Relaxed structures: R-3 BaSnF6(10-10) on I41/a SrWO4(001)

1 cell of BaSnF6(10-10) on 2 of SrWO4(001), with [0001] along [110]; the film is strained by +4.5% and +4.5% in the plane and −1.8% along its normal. The learned potential PET-MAD placed the film on the substrate, for up to three pairs of terminations. DFT then relaxed up to 6 Å on each side of the interface, with the rest of the substrate held and the rest of the film rigid, and the same atoms of each slab alone.

The interface (9 Ba, 54 F, 56 O, 9 Sn, 14 Sr and 14 W atoms), relaxed in r2SCAN+rVV10:
156
Lattice="5.4062 5.4062 0 -5.4062 5.4062 0 0 0 53.76" pbc="T T F"
O -0.857 1.18 6.841
O 0.85 4.234 6.84
O -0.857 6.586 6.841
O 0.85 9.64 6.84
Sr 2.697 2.704 7.792
W -0.005 5.408 7.841
W 5.401 5.408 7.841
Sr 2.697 8.11 7.792
O -1.295 4.533 8.758
O 4.111 4.533 8.758
O -4.118 6.281 8.759
O 1.288 6.281 8.759
O -1.272 1.89 9.746
O 1.267 3.517 9.747
O -1.272 7.296 9.746
O 1.267 8.923 9.747
W -0.002 2.703 10.709
Sr -2.705 5.406 10.721
Sr 2.701 5.406 10.721
W -0.002 8.109 10.709
O 0.777 1.449 11.707
O -0.78 3.958 11.708
O 0.777 6.856 11.707
O -0.779 9.364 11.708
O -3.48 3.975 12.707
O 1.926 3.975 12.707
O -1.926 6.837 12.707
O 3.48 6.837 12.707
Sr 0 0 13.696
W -2.703 2.703 13.696
W 2.703 2.703 13.696
Sr 0 5.406 13.696
O 1.431 1.926 14.684
O -1.431 3.48 14.684
O 1.431 7.332 14.684
O -1.431 8.886 14.684
O -3.975 4.629 15.668
O 1.431 4.629 15.668
O -1.431 6.183 15.668
O 3.975 6.183 15.668
Sr 0 2.703 16.657
W -2.703 5.406 16.657
W 2.703 5.406 16.657
Sr 0 8.109 16.657
O -1.926 4.134 17.645
O 3.48 4.134 17.645
O -3.48 6.678 17.645
O 1.926 6.678 17.645
O -0.777 1.272 18.629
O 0.777 4.134 18.629
O -0.777 6.679 18.629
O 0.777 9.54 18.629
W 0 0 19.617
Sr -2.703 2.703 19.617
Sr 2.703 2.703 19.617
W 0 5.406 19.617
O -1.272 4.629 20.606
O 4.134 4.629 20.606
O -4.134 6.183 20.606
O 1.272 6.183 20.606
O -1.252 1.918 21.622
O 1.246 3.468 21.633
O -1.268 7.332 21.57
O 1.262 8.907 21.559
W 0.003 8.117 22.546
W -0.006 2.691 22.639
Sr -2.707 5.418 22.571
Sr 2.707 5.392 22.591
O 0.793 6.845 23.519
O 0.797 1.425 23.617
O -0.826 3.957 23.61
O -0.797 9.355 23.55
O -3.504 4.035 24.504
O 1.845 3.963 24.549
O 3.57 6.824 24.541
O -1.959 6.747 24.587
W -2.623 2.775 25.437
W 2.593 2.628 25.511
Sr 0.042 5.5 25.49
Sr -0.051 10.691 25.574
O 1.518 7.429 26.385
O -1.434 3.584 26.506
O -1.548 8.757 26.482
O 1.373 1.867 26.578
F 1.409 4.886 27.447
F 4.177 5.895 27.654
Ba -0.124 2.873 28.844
F 2.612 7.587 28.788
Sn 2.614 5.64 28.88
F 2.829 3.717 29.275
F 0.584 9.408 29.461
F -1.929 4.83 29.689
F 0.887 5.68 29.849
F -3.851 6.609 30.201
F 3.87 6.017 30.371
Sn -3.577 4.728 30.794
Ba -0.92 7.575 30.911
F 2.171 8.278 31.383
F -0.222 3.257 31.483
F 2.564 3.968 31.931
F 0.235 10.11 31.979
F -2.455 5.521 32.243
F 0.698 5.84 32.551
Sn 0.893 3.922 32.985
Ba 3.65 6.586 32.973
F 1.1 1.997 33.4
F -1.167 7.831 33.54
F -0.78 3.884 34.03
F 1.673 8.464 33.99
F 2.058 4.513 34.476
F -0.152 10.368 34.64
Ba -2.712 5.715 35.047
Sn -0.005 8.425 35.046
F 0.148 6.483 35.455
F 3.338 6.93 35.616
F 0.772 2.157 36.066
F -1.681 8.389 36.106
F 1.157 9.018 36.552
F -1.053 4.061 36.715
Sn -0.906 2.117 37.122
Ba 1.793 4.814 37.123
F 4.653 5.582 37.531
F -2.969 6.029 37.692
F -0.129 6.662 38.142
F 2.825 7.488 38.182
F 0.256 2.711 38.627
F -1.954 8.566 38.791
Sn -1.807 6.622 39.198
Ba 0.892 9.32 39.198
F -1.654 4.681 39.606
F 1.536 5.128 39.768
F 4.376 5.761 40.217
F -3.483 6.587 40.258
F -0.645 7.216 40.703
F 2.551 7.665 40.867
Ba -0.02 3.066 41.306
Sn 2.7 5.729 41.264
F 2.884 3.808 41.706
F 0.669 9.494 42.035
F -2.007 4.896 42.288
F 1.033 5.701 42.319
F 3.834 6.366 42.774
F -3.98 6.737 42.898
Ba -0.938 7.493 43.368
Sn -3.602 4.881 43.475
F -0.163 3.461 43.919
F 2.095 8.417 44.101
F 2.622 4 44.457
F 0.142 10.202 44.58
F -2.388 5.69 44.776
F 0.639 5.968 45.003
Ba 3.799 6.731 45.346
Sn 0.917 4.054 45.518
F 1.035 2.111 45.873
F -0.776 3.82 46.5
F 2.112 4.857 46.869

The strained slab of R-3 BaSnF6(10-10) alone (9 Ba, 54 F and 9 Sn atoms), relaxed in r2SCAN+rVV10:
72
Lattice="5.4062 5.4062 0 -5.4062 5.4062 0 0 0 33.6" pbc="T T F"
F 1.445 4.736 7.111
F 4.33 5.794 7.438
F 2.507 7.495 8.047
Sn 2.65 5.564 8.435
Ba -0.251 2.869 8.571
F 2.972 3.673 8.966
F 0.564 9.357 9.152
F -1.975 4.805 9.338
F 0.959 5.628 9.507
F -3.918 6.617 9.807
F 3.748 6.204 10.001
Sn -3.63 4.757 10.451
Ba -0.864 7.535 10.561
F 2.15 8.308 11.028
F -0.24 3.261 11.147
F 2.558 3.953 11.605
F 0.183 10.164 11.633
F -2.487 5.55 11.877
F 0.691 5.831 12.223
Ba 3.606 6.571 12.62
Sn 0.89 3.911 12.654
F 1.08 1.987 13.065
F -1.174 7.832 13.208
F -0.786 3.884 13.698
F 1.666 8.465 13.658
F 2.052 4.513 14.144
F -0.159 10.369 14.307
Ba -2.719 5.716 14.715
Sn -0.012 8.425 14.714
F 0.141 6.484 15.123
F 3.332 6.931 15.284
F 0.765 2.158 15.734
F -1.687 8.389 15.774
F 1.151 9.018 16.22
F -1.06 4.062 16.383
Sn -0.913 2.118 16.79
Ba 1.786 4.815 16.79
F 4.646 5.582 17.198
F -2.976 6.03 17.36
F -0.136 6.663 17.809
F 2.818 7.488 17.85
F 0.25 2.711 18.295
F -1.961 8.567 18.459
Sn -1.814 6.623 18.866
Ba 0.885 9.32 18.866
F -1.661 4.681 19.274
F 1.529 5.129 19.436
F 4.369 5.762 19.885
F -3.489 6.587 19.925
F -0.652 7.216 20.371
F 2.544 7.666 20.535
Sn 2.693 5.73 20.932
Ba -0.027 3.066 20.974
F 2.877 3.808 21.374
F 0.662 9.495 21.703
F -2.014 4.897 21.956
F 1.027 5.702 21.987
F 3.827 6.367 22.442
F -3.986 6.737 22.566
Ba -0.945 7.493 23.036
Sn -3.609 4.881 23.143
F -0.17 3.462 23.587
F 2.088 8.418 23.769
F 2.615 4 24.125
F 0.135 10.202 24.248
F -2.395 5.69 24.444
F 0.632 5.968 24.671
Ba 3.792 6.732 25.014
Sn 0.91 4.055 25.186
F 1.028 2.111 25.541
F -0.783 3.82 26.168
F 2.105 4.858 26.537
